Relaxed structures from a DFT study of the etch step *Cu + *I → CuI(g) (the Cu is an adatom, and takes I from the terrace) on Cu(100) with 1.0 I per nm² on its terrace

They can include metastable forms and reference structures, such as a clean host or a free molecule. Learned potentials proposed many of the starting structures, and made any amorphous part.

A slab (Cu65I), relaxed in r2SCAN+rVV10 with the first 32 atoms held:
66
Lattice="10.07 0 0 0 10.07 0 0 0 20" pbc="T T F"
Cu 1.259 1.259 6
Cu 3.776 1.259 6
Cu 6.294 1.259 6
Cu 8.811 1.259 6
Cu 1.259 3.776 6
Cu 3.776 3.776 6
Cu 6.294 3.776 6
Cu 8.811 3.776 6
Cu 1.259 6.294 6
Cu 3.776 6.294 6
Cu 6.294 6.294 6
Cu 8.811 6.294 6
Cu 1.259 8.811 6
Cu 3.776 8.811 6
Cu 6.294 8.811 6
Cu 8.811 8.811 6
Cu 0 0 7.78
Cu 2.518 0 7.78
Cu 5.035 0 7.78
Cu 7.552 0 7.78
Cu 0 2.518 7.78
Cu 2.518 2.518 7.78
Cu 5.035 2.518 7.78
Cu 7.552 2.518 7.78
Cu 0 5.035 7.78
Cu 2.518 5.035 7.78
Cu 5.035 5.035 7.78
Cu 7.552 5.035 7.78
Cu 0 7.552 7.78
Cu 2.518 7.552 7.78
Cu 5.035 7.552 7.78
Cu 7.552 7.552 7.78
Cu 3.761 1.242 9.586
Cu 8.822 1.249 9.588
Cu 1.255 1.251 9.579
Cu 6.291 1.259 9.561
Cu 1.27 3.788 9.566
Cu 3.785 3.776 9.561
Cu 6.294 3.778 9.583
Cu 8.81 3.779 9.561
Cu 1.265 6.31 9.584
Cu 3.766 6.303 9.582
Cu 6.294 6.286 9.56
Cu 8.828 6.311 9.587
Cu 1.261 8.809 9.58
Cu 3.759 8.804 9.584
Cu 6.282 8.801 9.566
Cu 8.82 8.814 9.58
Cu 0.006 2.546 11.297
Cu 2.517 2.53 11.303
Cu 5.03 2.497 11.307
Cu 7.556 2.516 11.304
Cu 0.007 5.027 11.301
Cu 2.512 5.003 11.339
Cu 5.071 5.002 11.331
Cu 7.575 5.04 11.307
Cu 5.063 7.558 11.339
Cu 7.537 7.554 11.303
Cu 5.042 10.063 11.303
Cu 7.525 10.066 11.297
Cu 2.536 0.037 11.371
Cu 10.028 0.045 11.366
Cu 2.524 7.543 11.393
Cu 10.031 7.532 11.37
Cu 3.833 6.233 12.91
I 1.194 8.866 13.396

A slab (Cu65I), relaxed in r2SCAN+rVV10 with the first 32 atoms held:
66
Lattice="10.07 0 0 0 10.07 0 0 0 20" pbc="T T F"
Cu 1.259 1.259 6
Cu 3.776 1.259 6
Cu 6.294 1.259 6
Cu 8.811 1.259 6
Cu 1.259 3.776 6
Cu 3.776 3.776 6
Cu 6.294 3.776 6
Cu 8.811 3.776 6
Cu 1.259 6.294 6
Cu 3.776 6.294 6
Cu 6.294 6.294 6
Cu 8.811 6.294 6
Cu 1.259 8.811 6
Cu 3.776 8.811 6
Cu 6.294 8.811 6
Cu 8.811 8.811 6
Cu 0 0 7.78
Cu 2.518 0 7.78
Cu 5.035 0 7.78
Cu 7.552 0 7.78
Cu 0 2.518 7.78
Cu 2.518 2.518 7.78
Cu 5.035 2.518 7.78
Cu 7.552 2.518 7.78
Cu 0 5.035 7.78
Cu 2.518 5.035 7.78
Cu 5.035 5.035 7.78
Cu 7.552 5.035 7.78
Cu 0 7.552 7.78
Cu 2.518 7.552 7.78
Cu 5.035 7.552 7.78
Cu 7.552 7.552 7.78
Cu 1.27 1.26 9.578
Cu 3.778 1.257 9.571
Cu 6.282 1.258 9.579
Cu 8.811 1.26 9.562
Cu 1.278 3.77 9.592
Cu 3.777 3.767 9.583
Cu 6.276 3.769 9.593
Cu 8.812 3.782 9.562
Cu 1.255 6.294 9.561
Cu 3.777 6.293 9.551
Cu 6.297 6.294 9.561
Cu 8.812 6.294 9.582
Cu 1.279 8.818 9.593
Cu 3.775 8.819 9.582
Cu 6.274 8.819 9.592
Cu 8.811 8.805 9.562
Cu 7.571 0.001 11.297
Cu 10.055 0.002 11.3
Cu 7.57 2.517 11.299
Cu 10.054 2.517 11.298
Cu -0.001 5.033 11.306
Cu 2.5 5.032 11.331
Cu 5.055 5.035 11.333
Cu 7.557 5.033 11.308
Cu 2.496 7.551 11.331
Cu 5.053 7.551 11.331
Cu 7.553 7.557 11.308
Cu 10.065 7.556 11.307
Cu 2.484 2.539 11.367
Cu 5.067 2.542 11.369
Cu 2.483 10.047 11.368
Cu 5.07 10.044 11.37
Cu 3.775 6.291 12.897
I 3.782 1.251 13.369

A slab (Cu65I), relaxed in r2SCAN+rVV10 with the first 32 atoms held:
66
Lattice="10.07 0 0 0 10.07 0 0 0 20" pbc="T T F"
Cu 1.259 1.259 6
Cu 3.776 1.259 6
Cu 6.294 1.259 6
Cu 8.811 1.259 6
Cu 1.259 3.776 6
Cu 3.776 3.776 6
Cu 6.294 3.776 6
Cu 8.811 3.776 6
Cu 1.259 6.294 6
Cu 3.776 6.294 6
Cu 6.294 6.294 6
Cu 8.811 6.294 6
Cu 1.259 8.811 6
Cu 3.776 8.811 6
Cu 6.294 8.811 6
Cu 8.811 8.811 6
Cu 0 0 7.78
Cu 2.518 0 7.78
Cu 5.035 0 7.78
Cu 7.552 0 7.78
Cu 0 2.518 7.78
Cu 2.518 2.518 7.78
Cu 5.035 2.518 7.78
Cu 7.552 2.518 7.78
Cu 0 5.035 7.78
Cu 2.518 5.035 7.78
Cu 5.035 5.035 7.78
Cu 7.552 5.035 7.78
Cu 0 7.552 7.78
Cu 2.518 7.552 7.78
Cu 5.035 7.552 7.78
Cu 7.552 7.552 7.78
Cu 1.267 1.254 9.575
Cu 3.778 1.254 9.573
Cu 6.286 1.252 9.576
Cu 8.812 1.257 9.558
Cu 1.264 3.778 9.574
Cu 3.777 3.767 9.579
Cu 6.29 3.777 9.575
Cu 8.812 3.784 9.565
Cu 1.263 6.29 9.576
Cu 3.777 6.294 9.562
Cu 6.289 6.289 9.576
Cu 8.812 6.295 9.584
Cu 1.274 8.821 9.59
Cu 3.776 8.82 9.589
Cu 6.278 8.821 9.589
Cu 8.811 8.805 9.569
Cu 7.568 0.003 11.301
Cu 10.058 0.004 11.304
Cu 2.449 2.515 11.322
Cu 5.103 2.515 11.322
Cu 7.577 2.517 11.298
Cu 10.047 2.517 11.298
Cu 0.004 5.032 11.31
Cu 7.553 5.032 11.312
Cu 2.517 5.057 11.349
Cu 2.519 7.544 11.312
Cu 5.031 7.543 11.312
Cu 0.003 7.555 11.309
Cu 7.546 7.556 11.31
Cu 5.039 5.057 11.351
Cu 5.061 10.048 11.383
Cu 2.493 10.051 11.381
Cu 3.775 3.713 12.895
I 3.782 1.074 13.553
